Relaxed structures: amorphous Fe50B26Co24

A learned potential made each cell by melting and quenching, and DFT then relaxed it at 0 K.

A cell of the glass, with its volume free (26 B, 24 Co and 50 Fe atoms), relaxed in r2SCAN:
100
Lattice="9.9668 0 0 0 9.9668 0 0 0 9.9668" pbc="T T T"
Co 3.088 4.043 0.132
Fe 3.963 6.79 0.098
Co 7.176 3.284 0.204
Co 1.394 7.338 0.186
Fe 0.744 4.953 0.276
Fe 5.495 4.941 0.363
Fe 7.732 8.564 0.387
B 6.026 7.12 0.484
Co 0.646 0.047 0.695
Fe 7.7 5.907 0.865
B 9.721 8.202 0.93
Co 5.191 1.438 0.961
Fe 1.174 2.481 1.231
Co 5.034 8.88 1.245
Fe 8.73 1.477 1.317
B 3.072 8.14 1.281
B 3.3 2.259 1.618
Co 9 3.937 1.602
Fe 2.812 0.213 1.812
Fe 2.509 6.025 1.811
B 6.721 2.357 1.964
B 2.653 3.902 2.113
Fe 4.665 3.509 2.225
Fe 9.745 6.463 2.221
Co 5.189 6.198 2.275
Fe 1.352 8.373 2.358
Co 6.894 7.817 2.519
Fe 6.786 0.256 2.567
Co 6.846 4.306 2.648
Fe 8.915 9.134 2.585
B 9.947 2.697 2.938
B 7.783 6 2.915
Co 0.542 0.784 3.151
Fe 4.584 0.991 3.195
Fe 1.013 4.452 3.219
Co 3.68 7.899 3.27
Fe 8.08 2.213 3.565
Fe 2.402 2.347 3.582
B 5.998 2.632 3.623
Fe 3.518 5.166 3.813
B 5.367 4.322 3.988
Co 1.591 6.536 4.074
Fe 8.75 4.564 4.15
Co 8.529 7.25 4.304
Fe 2.576 9.796 4.306
Fe 6.287 6.216 4.471
Fe 0.492 8.568 4.496
Fe 5.7 8.747 4.6
Fe 8.453 0.047 4.856
Co 6.322 1.13 5.023
Fe 0.192 2.506 5.024
Co 4.336 2.769 5.016
B 4.183 7.051 5.104
B 0.676 0.474 5.245
B 4.246 0.644 5.168
B 2.597 7.964 5.193
Fe 6.757 3.681 5.416
B 8.127 2.083 5.648
Fe 2.207 4.016 5.682
Co 4.684 5.031 5.799
Fe 0.27 5.472 5.777
B 7.254 7.719 5.862
Co 2.295 1.432 6.044
B 1.038 7.347 5.992
Co 7.942 5.81 6.292
Co 9.102 8.224 6.48
Fe 2.785 6.523 6.612
Fe 3.981 8.964 6.635
Co 5.558 7.03 6.736
Fe 9.047 3.701 6.796
Fe 1.501 9.174 6.822
Fe 4.933 1.358 6.921
Fe 9.335 0.966 7.025
B 5.12 3.413 6.95
Fe 6.874 9.502 7.058
B 0.929 2.696 7.209
Fe 7.123 2.35 7.501
Fe 3.116 2.795 7.744
B 3.052 0.578 7.763
Co 6.502 4.727 7.846
Fe 1.47 4.608 7.923
Fe 0.481 6.715 7.944
Fe 4.063 5.053 8.083
B 3.991 7.256 8.093
Fe 7.675 7.175 8.256
Fe 1.18 1.04 8.475
B 2.457 6.315 8.726
B 5.629 6.363 8.748
Fe 9.629 8.869 8.733
Fe 8.651 4.993 8.829
Co 4.772 0.414 8.907
Fe 5.62 8.417 8.859
Fe 5.164 2.881 9.036
Fe 9.416 2.782 9.088
Fe 2.849 8.893 9.14
B 1.525 3.019 9.184
Fe 7.157 0.716 9.26
B 9.232 0.778 9.308
Co 2.95 1.491 9.782
B 9.303 6.894 9.786

A cell of the glass, with its volume free (26 B, 24 Co and 50 Fe atoms), relaxed in r2SCAN:
100
Lattice="9.9653 0 0 0 9.9653 0 0 0 9.9653" pbc="T T T"
Fe 4.997 1.157 0.005
Fe 0.291 2.714 0.077
Fe 2.391 6.308 0.149
Fe 5.522 6.409 0.071
Fe 7.591 0.104 0.359
Fe 3.929 8.644 0.41
Fe 7.553 2.534 0.524
Fe 2.833 3.353 0.57
Co 5.337 3.653 0.603
Co 7.599 5.056 0.605
B 0.724 8.222 0.715
Fe 9.469 6.639 0.862
B 8.897 8.67 0.885
B 4.001 5.08 0.989
B 1.691 1.763 1.213
Co 0.682 4.747 1.413
B 3.942 6.739 1.535
Fe 7.041 7.668 1.565
Fe 1.701 9.798 1.584
B 5.675 2.004 1.811
Fe 5.709 9.796 1.816
Fe 9.559 0.929 1.85
Fe 3.561 1.31 2.008
Co 2.175 7.609 2.132
Fe 8.96 3.449 2.326
Co 5.531 5.674 2.313
B 3.555 9.216 2.253
B 7.966 9.415 2.328
Fe 6.607 3.631 2.704
Fe 2.732 5.314 2.68
Fe 8.158 5.774 2.737
Fe 9.771 8.366 2.702
Fe 4.172 3.501 2.835
Fe 7.474 1.355 2.87
Fe 1.451 2.889 2.943
Fe 0.522 6.21 3.322
Fe 4.448 7.674 3.35
B 0.666 0.183 3.538
B 4.46 9.89 3.527
B 6.47 6.947 3.579
Fe 5.433 1.607 3.854
Fe 6.525 9.013 3.91
B 2.491 7.028 4.013
Fe 2.535 9.34 4.045
Co 9.525 2.025 4.208
B 2.634 3.957 4.329
Fe 3.16 1.78 4.538
Co 6.767 5.144 4.508
Fe 8.734 9.708 4.494
Fe 4.215 5.487 4.631
B 5.226 3.517 4.682
Fe 9.315 4.572 4.685
Fe 8.324 7.272 4.724
B 6.898 0.76 5.043
Fe 7.351 2.914 4.951
Co 0.819 8.12 4.991
Co 1.712 5.589 5.231
Co 5.851 7.181 5.513
Co 4.677 9.623 5.499
Fe 0.893 0.632 5.557
Co 1.233 3.129 5.657
Fe 3.307 7.613 5.767
B 9.143 3.026 6.196
Fe 5.43 1.87 6.299
Fe 3.419 3.808 6.3
Co 8.258 1.209 6.509
Fe 5.601 4.469 6.524
Co 9.743 6.429 6.568
Fe 6.874 9.129 6.625
Fe 7.893 5.049 6.731
B 7.795 7.184 6.735
B 1.549 7.353 6.748
Co 2.806 1.433 6.824
B 0.111 4.385 6.841
B 4.381 6.178 6.79
Co 9.344 8.836 6.905
B 7.144 2.995 7
B 4.944 8.153 7.074
Fe 1.876 9.303 7.436
Fe 1.917 5.47 7.588
Co 0.414 1.408 7.687
Co 6.147 6.626 7.847
Co 4.394 0.048 7.884
Co 1.8 3.209 8.139
Co 8.703 3.127 8.222
Co 3.399 7.524 8.233
B 8.109 9.869 8.25
Fe 4.268 2.655 8.347
Co 6.669 1.454 8.362
Fe 4.028 5.041 8.634
Fe 0.704 7.403 8.65
Fe 6.535 4.202 8.69
Fe 9.635 5.16 8.868
Fe 8.162 7.709 8.886
Fe 5.974 8.783 9.044
B 8.724 1.356 9.1
Fe 2.426 0.966 9.356
Co 9.961 9.703 9.383
B 1.521 4.547 9.527
B 1.983 8.792 9.548

A cell of the glass, with its volume free (26 B, 24 Co and 50 Fe atoms), relaxed in r2SCAN:
100
Lattice="9.9634 0 0 0 9.9634 0 0 0 9.9634" pbc="T T T"
B 8.876 8.53 0.194
B 5.653 0.417 0.315
Co 0.357 6.31 0.41
Co 6.862 8.76 0.463
Fe 5.902 4.943 0.593
Fe 4.211 3.328 0.74
Fe 8.224 4.755 0.943
Fe 2.374 4.888 0.929
B 6.761 6.787 0.981
B 3.131 8.559 0.965
B 7.094 0.732 1.334
Fe 0.984 8.803 1.329
B 4.719 9.239 1.31
Fe 2.919 0.765 1.35
Co 0.413 3.809 1.434
Fe 4.636 6.994 1.352
Co 8.562 7.308 1.712
Fe 0.647 1.371 1.819
Fe 8.456 2.24 1.881
B 2.268 2.824 1.858
Co 5.139 1.126 2.163
Co 2.205 6.878 2.171
Fe 8.761 9.553 2.311
Fe 6.416 3.257 2.356
B 4.117 2.858 2.595
Fe 9.92 5.665 2.778
Co 7.061 5.752 2.778
B 8.548 4.071 2.905
Co 4.804 4.955 2.926
Fe 6.019 8.446 2.905
Fe 3.388 8.973 3.023
Fe 2.634 4.265 3.405
Fe 7.005 0.737 3.557
B 9.208 1.283 3.603
Fe 2.847 1.644 3.594
Fe 0.546 2.984 3.666
Fe 0.546 7.905 3.772
Fe 1.003 0.208 3.885
B 1.669 5.977 3.934
Co 7.948 7.641 4.007
Co 3.622 6.709 4.077
B 6.384 4.353 4.217
Fe 5.053 2.757 4.374
Fe 7.884 2.783 4.443
Fe 4.784 0.388 4.643
B 4.741 8.273 4.698
Fe 8.332 5.122 4.81
B 0.186 6.047 4.792
Fe 5.925 6.331 4.855
Co 8.694 9.763 4.944
B 2.787 3.063 5.168
Co 2.808 8.871 5.282
Fe 3.983 4.748 5.609
Fe 9.833 1.97 5.715
Fe 6.538 8.739 5.74
Co 2.274 1.208 5.777
Fe 1.096 4.422 5.781
Fe 1.903 6.754 5.804
Fe 9.109 7.275 5.957
Fe 6.771 1.248 6.056
Co 6.475 3.947 6.223
Fe 0.509 9.167 6.315
Fe 4.518 2.2 6.576
Fe 4.552 7.328 6.607
B 8.761 0.542 6.836
B 5.352 5.47 7.026
Fe 7.125 6.512 6.951
Fe 4.397 9.74 7.004
Co 8.992 4.668 7.073
B 2.19 9.811 7.196
Fe 2.447 3.164 7.283
B 0.306 3.149 7.449
Co 8.211 2.269 7.646
Co 2.506 7.98 7.605
Fe 3.102 5.639 7.728
B 2.823 1.297 7.791
B 6.194 2.509 7.822
Fe 8.285 8.797 7.829
Fe 0.412 6.632 7.873
B 6.12 8.275 7.854
Fe 0.576 1.148 7.955
Fe 6.451 0.388 8.302
Co 4.894 3.992 8.292
Fe 7.214 4.427 8.562
Fe 1.121 4.517 8.788
Co 5.456 6.523 8.856
Co 0.441 8.72 8.933
Fe 4.402 1.642 9.035
B 3.077 3.923 9.096
B 9.193 5.116 9.096
Fe 8.041 6.791 9.231
Fe 2.546 9.798 9.216
Co 4.619 8.758 9.273
Co 9.363 2.971 9.486
B 4.017 5.36 9.737
Fe 2.543 7.056 9.658
Co 8.684 0.588 9.839
Co 1.928 2.384 9.776
B 0.783 0.613 9.93
Fe 6.683 2.421 9.953

A cell of the glass, with its volume free (26 B, 24 Co and 50 Fe atoms), relaxed in r2SCAN:
100
Lattice="9.9523 0 0 0 9.9523 0 0 0 9.9523" pbc="T T T"
Fe 2.064 0.784 0.074
B 7.252 6.575 0.2
Fe 0.489 8.909 0.31
Fe 5.173 5.479 0.405
Fe 5.435 7.991 0.395
B 7.669 8.375 0.41
B 9.414 3.859 0.685
Fe 2.925 8.163 0.722
Fe 7.851 2.488 0.816
Fe 3.933 3.034 0.841
Co 9.113 7.049 0.916
Co 1.498 3.133 0.984
B 6.075 3.657 1.092
Fe 6.732 0.031 1.297
Co 7.716 4.964 1.341
Fe 4.182 0.657 1.447
Fe 0.708 5.302 1.435
Fe 0.001 1.369 1.458
B 5.861 2.022 1.674
Fe 3.098 5.2 1.942
B 2.458 1.807 2.165
Fe 6.856 7.361 2.181
Co 1.243 7.507 2.187
Co 1.773 9.806 2.271
B 5.343 8.872 2.411
Fe 9.02 8.913 2.432
Fe 5.471 5.033 2.674
Fe 9.409 3.571 2.793
Co 4.201 7.115 2.789
B 3.67 9.151 2.819
Co 6.943 3.162 3.053
Fe 9.301 6.241 3.144
Fe 4.397 2.885 3.209
B 7.358 5.732 3.196
Fe 8.235 1.077 3.302
B 6.978 9.154 3.291
Fe 5.756 0.825 3.35
Fe 2.043 3.53 3.516
Fe 0.669 1.412 3.836
Co 3.187 0.967 3.936
Fe 1.786 6.066 3.9
B 0.382 8.029 4.215
Co 2.483 8.396 4.206
B 8.466 2.745 4.504
Fe 7.982 7.646 4.5
B 9.425 9.566 4.485
B 5.688 4.079 4.554
Co 5.938 6.347 4.627
Fe 5.254 8.63 4.582
Fe 3.813 5.025 4.718
Fe 7.795 4.731 4.8
B 3.764 7.089 4.83
Co 0.147 3.684 5.141
B 5.06 0.824 5.179
Fe 6.611 2.346 5.338
Fe 7.213 9.95 5.355
B 1.867 4.668 5.509
Fe 9.876 6.034 5.458
Fe 1.465 9.751 5.703
Fe 4.232 2.789 5.774
B 3.487 0.764 5.879
Fe 9.18 1.281 5.875
Co 1.867 2.248 5.954
Fe 2.055 6.897 6.301
Co 9.502 8.434 6.277
Co 3.764 8.766 6.541
Fe 5.873 4.59 6.579
Fe 4.739 6.643 6.577
Co 6.773 8.113 6.607
Co 7.985 6.118 6.804
Fe 8.283 3.66 6.88
B 0.246 2.686 7.067
Co 3.172 4.787 7.056
Co 5.268 0.858 7.185
B 6.159 2.711 7.35
Fe 0.784 4.714 7.421
B 0.122 6.782 7.45
B 8.274 9.588 7.371
Fe 2.815 0.889 7.702
Fe 7.686 1.534 7.853
B 5.221 8.232 7.94
Fe 0.315 0.645 7.993
Fe 1.745 8.601 8.154
Fe 4.374 3.183 8.263
B 4.785 5.238 8.31
Co 6.292 6.581 8.442
Co 1.942 2.85 8.522
Fe 3.624 7.029 8.65
Fe 8.724 7.892 8.555
Co 6.695 9.324 8.705
Fe 6.786 4.091 8.913
Co 9.444 2.803 8.951
Fe 8.854 5.403 9.039
Fe 4.136 9.508 9.056
Fe 1.13 6.588 9.308
B 3.885 1.538 9.35
Co 5.904 1.655 9.547
B 0.786 4.385 9.479
Co 2.858 4.91 9.526
Fe 8.591 0.332 9.733
